Relaxed crystal structures

ZrReSi (Pnma), relaxed in r2SCAN:
{"group": "Pnma", "cell": {"a": 6.997, "b": 3.448, "c": 8.045}, "sites": [["Zr", "4c", 0.034, 0.25, 0.1714], ["Re", "4c", 0.141, 0.25, 0.5687], ["Si", "4c", 0.2674, 0.25, 0.8669]]}

Ce3CuSi2 (Pnma), relaxed in r2SCAN:
{"group": "Pnma", "cell": {"a": 12.176, "b": 4.153, "c": 10.582}, "sites": [["Ce", "4c", 0.0467, 0.25, 0.093], ["Ce", "4c", 0.2087, 0.25, 0.7617], ["Ce", "4c", 0.3742, 0.25, 0.0733], ["Cu", "4c", 0.1281, 0.25, 0.3561], ["Si", "4c", 0.2953, 0.25, 0.4757], ["Si", "4c", 0.4649, 0.25, 0.8082]]}

CaLaAuSi3 (P6/mmm), relaxed in r2SCAN:
{"group": "P6/mmm", "cell": {"a": 8.271, "c": 8.859}, "sites": [["Ca", "1a", 0, 0, 0], ["Ca", "3f", 0.5, 0, 0], ["La", "1b", 0, 0, 0.5], ["La", "3g", 0.5, 0, 0.5], ["Au", "4h", "1/3", "2/3", 0.2411], ["Si", "12o", 0.1638, 0.3276, 0.2472]]}
